Relaxed structures from a DFT study of gaseous GeCl2(NMe2); name: dichloro(dimethylamido)germanium

They can include metastable forms and fragments. An ion may have rearranged or come apart. Learned potentials proposed many of the starting structures.

The neutral form of GeCl2(NMe2) (2 C, 2 Cl, 1 Ge, 6 H and 1 N atoms, doublet), relaxed in ωB97X-D3(BJ):
12
pbc="F F F"
Ge 0.683 1.722 -0.147
Cl 2.832 1.564 0.091
Cl 0.301 2.369 -2.181
C 0.486 -0.866 1.023
N 0.053 0.003 -0.058
C -1.281 -0.298 -0.551
H 0.529 -1.898 0.656
H 1.484 -0.585 1.36
H -0.202 -0.839 1.878
H -1.288 -1.313 -0.963
H -1.557 0.392 -1.349
H -2.038 -0.249 0.243

The cation of GeCl2(NMe2) (2 C, 2 Cl, 1 Ge, 6 H and 1 N atoms, charge +1, singlet), relaxed in ωB97X-D3(BJ):
12
pbc="F F F"
Ge 0.949 1.346 -0.574
Cl 2.797 1.752 0.227
Cl 0.247 2.562 -2.073
C 0.481 -0.879 1.065
N 0.009 0.013 -0.006
C -1.317 -0.305 -0.558
H 0.537 -1.9 0.682
H 1.467 -0.578 1.417
H -0.222 -0.841 1.899
H -1.299 -1.314 -0.976
H -1.591 0.399 -1.342
H -2.059 -0.255 0.241

The anion of GeCl2(NMe2) (2 C, 2 Cl, 1 Ge, 6 H and 1 N atoms, charge -1, singlet), relaxed in ωB97X-D3(BJ):
12
pbc="F F F"
Ge 1.232 0.992 -1.186
Cl 3.086 -0.333 -0.833
Cl 1.47 2.302 0.764
C 0.184 -0.936 0.755
N -0.039 -0.228 -0.484
C -1.385 0.294 -0.551
H -0.507 -1.791 0.838
H 1.206 -1.316 0.79
H 0.03 -0.292 1.638
H -2.125 -0.522 -0.561
H -1.522 0.877 -1.47
H -1.632 0.954 0.301
